Relaxed surfaces of Mn3Al4Si3 (P4/nmm)

Miller indices refer to the conventional cell with roughly a = 3.0 Å, c = 28.0 Å. A slab's termination, or an adsorbate's site, needn't be the most stable one. Unless it was free, the lattice is the bulk crystal's, which may come from another functional.

A (108) slab (40 Al, 30 Mn and 30 Si atoms), relaxed in r2SCAN with the first 40 atoms held:
100
Lattice="2.9781 0 0 0 36.807 0 0 0 26.6605" pbc="T T F"
Mn 2.234 30.457 11.108
Al 0.745 28.427 11.337
Si 2.234 12.435 11.432
Al 2.234 26.223 11.42
Si 0.745 10.427 11.68
Mn 0.745 24.194 11.65
Mn 2.234 8.637 12.114
Si 2.234 22.387 12.069
Al 2.234 36.211 12.087
Al 0.745 1.794 12.164
Al 2.234 4.17 12.227
Al 0.745 6.56 12.303
Si 0.745 20.384 12.321
Mn 0.745 34.134 12.277
Mn 2.234 18.577 12.74
Si 2.234 32.344 12.71
Al 0.745 16.547 12.971
Si 0.745 30.336 12.958
Al 2.234 14.344 13.053
Mn 0.745 12.314 13.283
Mn 2.234 28.529 13.378
Al 0.745 26.499 13.608
Si 2.234 10.508 13.702
Al 2.234 24.296 13.69
Mn 0.745 22.267 13.92
Si 0.745 8.499 13.95
Si 2.234 20.459 14.339
Mn 2.234 6.709 14.384
Al 2.234 34.283 14.357
Al 0.745 36.674 14.434
Al 2.234 2.242 14.497
Mn 0.745 32.206 14.547
Al 0.745 4.632 14.573
Si 0.745 18.456 14.592
Mn 2.234 16.649 15.01
Si 2.234 30.416 14.98
Al 0.745 14.62 15.241
Si 0.745 28.408 15.228
Al 2.234 12.416 15.323
Mn 0.745 10.386 15.553
Si 0.745 14.312 7.21
Mn 2.234 12.536 7.624
Al 0.745 10.48 7.711
Al 2.234 8.157 7.802
Si 0.745 24.296 7.829
Mn 2.234 22.519 8.241
Al 2.234 18.043 8.344
Al 0.745 20.449 8.39
Si 0.745 34.266 8.49
Mn 0.745 16.145 8.779
Mn 2.234 32.492 8.886
Al 2.234 28.03 9.044
Al 0.745 30.408 9.02
Si 2.234 14.386 9.152
Si 0.745 12.359 9.415
Mn 0.745 26.115 9.413
Al 2.234 1.188 9.685
Mn 2.234 10.529 9.846
Si 2.234 24.357 9.775
Al 0.745 3.655 9.925
Al 2.234 6.073 9.879
Si 0.745 22.343 10.047
Al 0.745 8.478 10.084
Mn 0.745 36.078 10.11
Si 2.234 34.314 10.431
Mn 2.234 20.529 10.469
Al 0.745 18.486 10.633
Si 0.745 32.284 10.683
Al 2.234 16.273 10.79
Mn 0.745 14.233 11.03
Mn 2.234 26.611 15.631
Al 0.745 24.57 15.87
Si 2.234 8.559 15.977
Al 2.234 22.358 16.027
Si 0.745 6.529 16.229
Mn 0.745 20.314 16.192
Mn 2.234 4.765 16.551
Si 2.234 18.5 16.613
Al 2.234 32.365 16.577
Al 2.234 0.381 16.735
Mn 0.745 30.315 16.814
Al 0.745 34.77 16.782
Si 0.745 16.486 16.885
Al 0.745 2.848 16.975
Mn 2.234 14.728 17.248
Si 2.234 28.484 17.246
Si 0.745 26.457 17.508
Al 2.234 10.435 17.641
Al 0.745 12.813 17.617
Mn 0.745 8.351 17.775
Mn 2.234 24.698 17.881
Si 2.234 6.578 18.17
Al 2.234 20.395 18.271
Al 0.745 22.8 18.316
Mn 0.745 18.324 18.42
Si 2.234 16.547 18.831
Al 2.234 30.363 18.95
Al 0.745 32.687 18.858
Mn 0.745 28.307 19.036
Si 2.234 26.531 19.45

A (109) slab (40 Al, 30 Mn and 30 Si atoms), relaxed in r2SCAN with the first 48 atoms held:
100
Lattice="2.9781 0 0 0 38.8011 0 0 0 27.3576" pbc="T T F"
Si 2.234 11.396 11.317
Mn 0.745 35.065 11.276
Al 0.745 0.731 11.424
Si 0.745 9.377 11.447
Al 2.234 3.098 11.627
Si 2.234 33.253 11.604
Si 0.745 31.234 11.734
Al 0.745 5.48 11.843
Mn 2.234 7.564 11.775
Mn 2.234 29.406 12.047
Al 2.234 25.161 12.111
Mn 0.745 23.122 12.222
Al 0.745 27.366 12.158
Si 2.234 21.294 12.535
Si 0.745 19.279 12.67
Al 2.234 13.207 13.046
Mn 2.234 17.45 12.982
Al 0.745 15.411 13.093
Mn 0.745 11.167 13.157
Mn 0.745 33.008 13.429
Al 2.234 35.093 13.362
Si 2.234 9.339 13.47
Si 0.745 7.319 13.6
Al 0.745 37.475 13.578
Al 2.234 1.041 13.78
Si 2.234 31.196 13.758
Mn 2.234 5.507 13.928
Si 0.745 29.176 13.887
Al 0.745 3.423 13.996
Mn 2.234 27.349 14.201
Al 2.234 23.104 14.264
Al 0.745 25.309 14.311
Mn 0.745 21.065 14.376
Si 2.234 19.236 14.688
Si 0.745 17.222 14.823
Mn 2.234 15.393 15.135
Al 2.234 11.15 15.2
Al 0.745 13.354 15.247
Mn 0.745 9.11 15.31
Al 2.234 33.036 15.515
Si 2.234 7.282 15.624
Mn 0.745 30.951 15.583
Al 0.745 35.417 15.731
Si 0.745 5.262 15.753
Si 2.234 29.139 15.911
Al 2.234 37.785 15.933
Si 0.745 27.119 16.041
Mn 2.234 3.45 16.082
Si 0.745 13.528 7.213
Al 2.234 7.341 7.426
Al 0.745 9.664 7.5
Mn 2.234 11.731 7.521
Si 0.745 23.445 8.413
Al 2.234 17.182 8.562
Al 0.745 19.575 8.748
Mn 2.234 21.648 8.72
Mn 0.745 15.264 8.887
Si 2.234 13.488 9.157
Si 0.745 11.457 9.299
Al 2.234 5.27 9.523
Mn 2.234 9.618 9.624
Si 0.745 33.309 9.645
Al 0.745 7.574 9.737
Al 2.234 27.092 9.841
Mn 2.234 31.53 9.949
Al 0.745 29.454 9.965
Mn 0.745 25.166 10.1
Si 2.234 23.391 10.361
Si 0.745 21.368 10.514
Mn 2.234 19.534 10.828
Al 2.234 15.271 10.904
Al 0.745 17.485 10.873
Mn 0.745 13.222 11.021
Al 2.234 37.059 11.127
Al 0.745 1.456 16.23
Mn 2.234 25.294 16.336
Mn 0.745 18.982 16.529
Al 2.234 21.031 16.484
Al 0.745 23.245 16.453
Si 2.234 17.148 16.843
Si 0.745 15.124 16.997
Mn 2.234 13.35 17.258
Mn 0.745 6.986 17.408
Al 2.234 9.062 17.392
Al 0.745 11.423 17.516
Al 2.234 30.941 17.62
Si 2.234 5.206 17.712
Mn 0.745 28.898 17.734
Al 0.745 33.245 17.835
Si 2.234 27.059 18.058
Si 0.745 25.027 18.201
Mn 2.234 23.251 18.47
Mn 0.745 16.867 18.637
Al 2.234 18.94 18.61
Al 0.745 21.334 18.796
Si 2.234 15.07 18.944
Mn 0.745 26.785 19.837
Al 2.234 28.852 19.858
Al 0.745 31.175 19.932
Si 2.234 24.988 20.145

A (104) slab (32 Al, 24 Mn and 24 Si atoms), relaxed in r2SCAN:
80
Lattice="2.9781 0 0 0 30.4801 0 0 0 25.1817" pbc="T T F"
Si 0.745 17.713 6.96
Al 2.234 21.743 7.238
Al 0.745 10.081 7.258
Si 0.745 26.268 7.637
Mn 2.234 16.121 7.832
Al 2.234 7.717 7.89
Al 2.234 30.282 7.897
Mn 0.745 19.927 7.978
Si 0.745 4.447 8.418
Al 0.745 14.16 8.48
Mn 2.234 24.661 8.452
Mn 0.745 28.479 8.636
Si 2.234 18.342 8.802
Al 2.234 11.565 9.085
Mn 2.234 2.838 9.169
Al 0.745 22.75 9.173
Mn 0.745 6.626 9.45
Si 2.234 26.889 9.468
Si 0.745 16.471 9.589
Al 0.745 0.873 9.83
Al 0.745 9.152 9.842
Al 2.234 20.602 9.892
Si 2.234 5.031 10.268
Si 0.745 25.009 10.252
Mn 2.234 14.851 10.472
Al 2.234 29.166 10.542
Mn 0.745 18.688 10.659
Si 0.745 3.115 10.967
Al 0.745 12.855 11.103
Mn 2.234 23.357 11.161
Mn 0.745 27.246 11.315
Al 2.234 7.326 11.363
Si 2.234 17.047 11.528
Mn 2.234 1.458 11.831
Al 2.234 10.383 11.78
Al 0.745 21.446 11.927
Mn 0.745 5.348 12.113
Si 2.234 25.594 12.194
Si 0.745 15.156 12.267
Al 2.234 19.316 12.602
Al 0.745 30.005 12.58
Si 2.234 3.685 12.914
Si 0.745 23.727 12.988
Mn 2.234 13.493 13.069
Al 2.234 27.876 13.255
Al 0.745 8.458 13.402
Mn 0.745 17.383 13.351
Si 0.745 1.794 13.653
Al 0.745 11.515 13.819
Mn 2.234 22.075 13.866
Mn 0.745 25.965 14.02
Al 2.234 5.986 14.079
Si 2.234 15.726 14.214
Mn 2.234 0.153 14.522
Al 0.745 20.155 14.64
Mn 0.745 3.99 14.71
Si 0.745 13.81 14.914
Si 2.234 24.312 14.93
Al 2.234 9.689 15.339
Al 0.745 28.719 15.29
Al 2.234 17.968 15.352
Si 2.234 2.37 15.593
Mn 2.234 12.215 15.732
Si 0.745 22.432 15.713
Mn 0.745 16.003 16.012
Al 2.234 26.572 16.008
Al 0.745 7.276 16.097
Si 0.745 0.499 16.38
Mn 2.234 20.842 16.546
Al 2.234 4.681 16.702
Mn 0.745 24.66 16.73
Si 2.234 14.394 16.764
Mn 2.234 29.394 17.204
Mn 0.745 2.72 17.35
Al 0.745 11.124 17.292
Al 0.745 19.04 17.285
Si 2.234 23.053 17.544
Al 2.234 8.76 17.923
Al 0.745 27.578 17.943
Si 2.234 1.128 18.221

A (106) slab (40 Al, 30 Mn and 30 Si atoms), relaxed in r2SCAN with the first 40 atoms held:
100
Lattice="2.9781 0 0 0 33.2629 0 0 0 27.5049" pbc="T T F"
Al 0.745 2.652 11.371
Mn 2.234 27.703 11.437
Si 0.745 19.489 11.502
Al 2.234 0.274 11.622
Si 2.234 11.494 11.706
Al 0.745 25.723 11.942
Mn 0.745 31.505 12.093
Si 0.745 9.538 12.226
Mn 2.234 17.756 12.164
Al 2.234 23.551 12.324
Al 0.745 15.778 12.669
Mn 0.745 21.573 12.829
Si 2.234 29.791 12.767
Mn 2.234 7.824 12.9
Al 2.234 13.606 13.051
Si 0.745 27.835 13.287
Al 0.745 5.792 13.371
Si 2.234 19.84 13.491
Al 2.234 3.414 13.622
Mn 0.745 11.626 13.556
Al 0.745 1.052 13.883
Mn 2.234 26.103 13.949
Si 0.745 17.89 14.014
Al 2.234 31.937 14.134
Si 2.234 9.894 14.218
Al 0.745 24.123 14.454
Mn 0.745 29.905 14.605
Si 0.745 7.938 14.738
Mn 2.234 16.156 14.676
Al 2.234 21.952 14.836
Al 0.745 14.178 15.181
Mn 0.745 19.973 15.341
Si 2.234 28.191 15.279
Mn 2.234 6.224 15.412
Al 2.234 12.006 15.563
Si 0.745 26.235 15.799
Al 0.745 4.192 15.883
Si 2.234 18.24 16.003
Al 2.234 1.814 16.134
Mn 0.745 10.026 16.068
Si 0.745 12.746 7.278
Mn 2.234 20.923 7.263
Al 0.745 18.905 7.616
Al 2.234 16.555 7.804
Mn 2.234 11.041 7.938
Al 0.745 8.99 8.315
Si 0.745 31.158 8.316
Si 2.234 22.885 8.421
Al 2.234 6.561 8.633
Mn 0.745 14.781 8.585
Al 0.745 4.166 8.947
Mn 2.234 29.452 8.946
Al 2.234 1.718 9.016
Si 0.745 21.048 8.967
Si 2.234 13.099 9.189
Al 0.745 27.438 9.305
Si 0.745 11.139 9.718
Mn 2.234 19.374 9.675
Mn 0.745 33.143 9.682
Al 2.234 25.162 9.795
Al 0.745 17.355 10.08
Si 2.234 31.44 10.241
Mn 0.745 23.199 10.263
Mn 2.234 9.417 10.413
Al 2.234 15.196 10.546
Si 0.745 29.467 10.764
Al 0.745 7.408 10.866
Si 2.234 21.438 10.971
Mn 0.745 13.217 11.073
Al 2.234 5.041 11.166
Al 0.745 32.689 16.339
Mn 2.234 24.512 16.432
Si 0.745 16.291 16.533
Al 2.234 30.322 16.639
Si 2.234 8.262 16.741
Al 0.745 22.533 16.959
Mn 0.745 28.312 17.092
Mn 2.234 14.53 17.242
Si 0.745 6.289 17.264
Al 2.234 20.374 17.425
Al 0.745 12.567 17.71
Mn 2.234 4.586 17.823
Mn 0.745 18.355 17.83
Si 2.234 26.59 17.787
Al 2.234 10.292 18.2
Si 0.745 24.63 18.316
Al 0.745 2.749 18.488
Si 2.234 16.681 18.537
Al 2.234 0.3 18.558
Mn 0.745 8.278 18.558
Mn 2.234 22.948 18.92
Al 0.745 31.169 18.872
Si 0.745 14.844 19.084
Si 2.234 6.571 19.189
Al 2.234 28.739 19.19
Mn 0.745 26.688 19.567
Al 0.745 21.174 19.701
Al 2.234 18.824 19.889
Mn 0.745 16.806 20.242
Si 2.234 24.983 20.227
